Relaxed structures: amorphous Ta44Hf32Y24 oxide

A learned potential made each cell by melting and quenching, and DFT then relaxed it at 0 K.

A cell of the glass, with its volume free (Hf10O67Ta14Y8), relaxed in r2SCAN+rVV10:
99
Lattice="10.9788 0 0 0 10.9788 0 0 0 10.9788" pbc="T T T"
O 7.14 6.997 0.11
O 1.684 8.897 0.05
Ta 2.611 1.786 0.401
Ta 7.371 5.114 0.47
Ta 5.14 7.363 0.537
O 10.324 7.757 0.506
O 1.537 3.279 0.647
O 5.989 9.185 0.598
O 3.432 6.108 0.711
O 6.712 3.26 0.83
Y 8.351 8.682 0.838
O 0.861 0.629 0.953
O 9.419 1.231 1.246
Ta 7.523 1.643 1.39
Hf 4.561 10.249 1.593
Ta 0.695 8.512 1.666
O 3.99 8.332 1.836
O 5.674 6.056 1.944
O 6.212 0.42 1.967
O 3.4 1.334 2.076
O 8.123 5.263 2.256
O 10.036 9.53 2.343
O 1.33 7.024 2.432
O 7.909 7.956 2.812
Hf 10.917 0.448 2.918
O 3.052 4.166 2.928
O 1.587 9.871 2.872
Y 3.318 6.335 3.081
O 7.607 2.076 3.25
O 10.405 2.221 3.561
Y 8.954 3.788 3.613
Hf 6.937 6.374 3.613
O 4.529 10.438 3.598
Ta 3.256 2.579 3.81
O 5.066 2.455 3.908
O 1.629 1.242 4.005
O 7.664 10.44 4.098
Hf 6.162 0.654 4.226
O 10.896 4.63 4.349
Hf 8.972 8.987 4.326
O 5.125 6.77 4.386
O 10.248 7.328 4.487
Hf 2.668 10.374 4.532
O 10.345 10.588 4.667
O 7.28 4.711 4.82
O 3.501 8.609 5.146
O 1.902 6.511 5.248
Hf 0.312 2.793 5.326
O 7.419 7.729 5.268
O 2.397 3.294 5.426
O 3.664 0.894 5.538
Ta 10.957 6.038 5.617
O 9.113 3.013 5.767
Hf 5.428 8.082 5.865
O 5.677 10.119 6.042
O 6.401 1.739 6.062
O 1.545 9.642 6.129
Ta 7.271 3.43 6.353
O 9.268 8.905 6.503
O 9.186 5.878 6.576
Ta 2.27 7.895 6.601
O 0.735 1.584 6.848
Y 10.655 10.673 6.84
O 0.423 4.302 6.921
Ta 4.757 0.57 7.104
O 3.994 7.149 7.079
O 5.763 4.363 7.174
O 0.545 7.174 7.213
O 6.457 7.034 7.429
Ta 8.33 7.501 7.371
Y 2.286 3.056 7.618
O 8.894 0.513 7.875
O 4.283 2.229 7.905
O 3.491 10.531 8.08
O 7.868 3.363 8.161
Hf 5.01 5.84 8.37
O 6.076 0.492 8.502
Y 9.831 4.432 8.623
O 2.197 8.428 8.569
O 3.28 4.811 8.743
O 7.653 8.958 8.676
O 9.287 6.849 8.867
O 0.339 10.275 9.127
Ta 7.768 10.766 9.062
Y 5.918 2.751 9.426
Y 0.325 7.464 9.505
Ta 2.279 10.118 9.52
O 1.768 1.174 9.641
O 10.282 2.356 9.648
O 4.695 7.37 9.727
O 0.817 5.398 9.814
O 5.992 4.938 9.957
Ta 10.596 0.788 10.45
O 7.248 1.154 10.485
O 9.149 10.405 10.466
O 3.878 2.933 10.589
O 8.883 4.668 10.61
Hf 2.52 4.77 10.631
O 3.518 10.826 10.898
